Relaxed crystal structures

AlSi2P (I-42d), relaxed in r2SCAN:
{"group": "I-42d", "cell": {"a": 5.536, "c": 10.809}, "sites": [["Si", "8d", 0.2718, 0.25, 0.125], ["Al", "4a", 0, 0, 0], ["P", "4b", 0, 0, 0.5]]}
